Relaxed structures: In0.375Ga0.625As0.4375Sb0.5625/In0.1875Al0.8125As0.1875Sb0.8125 on InAs(001)

Each layer is strained to the substrate's lattice, and an alloy is one quasirandom cell.

A superlattice of the two layers (Al19As13Ga15In14Sb35), relaxed in r2SCAN:
96
Lattice="8.6069 0 0 0 8.6069 0 0 0 36.7013" pbc="T T T"
In 0.059 0.106 0.62
Ga 8.585 4.198 0.64
Ga 4.231 0.042 0.694
Ga 4.331 4.256 0.776
As 6.496 4.239 1.989
Sb 6.375 0.015 2.154
Sb 2.114 4.247 2.268
Sb 2.216 0.045 2.383
In 6.449 6.279 3.628
In 6.514 2.283 3.743
Ga 2.167 6.414 3.792
Ga 2.077 2.188 3.919
As 0.037 2.203 5.29
Sb 0.041 6.436 5.304
Sb 4.258 2.279 5.379
Sb 4.269 6.306 5.374
In 4.399 0.004 6.935
In 8.525 0.119 6.876
In 0.013 4.219 6.98
Ga 4.288 4.272 7.047
As 2.247 4.256 8.441
As 6.356 4.271 8.416
Sb 2.142 0.034 8.547
As 6.474 0.051 8.525
Ga 6.426 6.431 9.715
Ga 2.18 6.305 9.806
Ga 6.42 2.199 9.865
Ga 2.186 2.292 9.95
As 8.59 2.311 11.182
Sb 8.582 6.312 11.199
As 4.317 2.197 11.289
Sb 4.322 6.442 11.318
In 0.037 0.105 12.601
Ga 4.266 0.143 12.686
Ga 4.394 4.19 12.765
Ga 8.517 4.204 12.764
As 6.453 4.222 14.139
Sb 6.389 0.047 14.185
Sb 2.158 4.262 14.234
Sb 2.209 0.05 14.331
In 6.409 6.334 15.693
Ga 2.2 6.427 15.758
Ga 2.09 2.194 15.862
In 6.517 2.242 15.863
As 0.114 2.253 17.319
Sb 0.081 6.366 17.284
Sb 4.195 2.171 17.42
Sb 4.228 6.443 17.447
In 0.062 0.088 18.827
Al 0.078 4.204 18.813
Al 4.242 0.036 18.968
Al 4.25 4.276 18.967
Sb 6.503 4.183 20.327
Sb 6.416 0.136 20.446
Sb 2.121 4.275 20.514
Sb 2.188 0.029 20.646
In 6.437 6.429 21.952
Al 6.548 2.202 22.081
Al 2.165 6.404 22.079
Al 2.059 2.21 22.171
As 8.573 2.279 23.524
Sb 4.337 2.192 23.587
Sb 0.038 6.344 23.597
Sb 4.264 6.423 23.697
In 8.602 0.108 25.029
Al 4.309 0.046 25.137
Al 8.509 4.192 25.12
Al 4.419 4.259 25.231
Sb 2.135 4.255 26.606
As 6.489 4.252 26.618
Sb 2.198 0.048 26.716
Sb 6.409 0.026 26.719
Al 6.449 6.313 28.042
Al 2.17 6.42 28.131
Al 2.06 2.193 28.242
Al 6.531 2.273 28.152
Sb 4.311 2.178 29.65
As 8.585 2.258 29.567
Sb 8.587 6.351 29.587
Sb 4.334 6.426 29.686
In 8.592 0.094 31.098
Al 0.002 4.186 31.106
Al 4.307 0.035 31.205
Al 4.298 4.268 31.231
Sb 6.484 4.181 32.689
Sb 2.119 4.259 32.714
Sb 2.195 0.03 32.815
Sb 6.4 0.128 32.79
Al 2.162 6.405 34.26
In 6.428 6.428 34.305
Al 2.058 2.193 34.371
Al 6.537 2.192 34.422
As 0.013 2.252 35.778
Sb 4.276 2.181 35.863
Sb 0.095 6.359 35.853
Sb 4.194 6.425 35.962
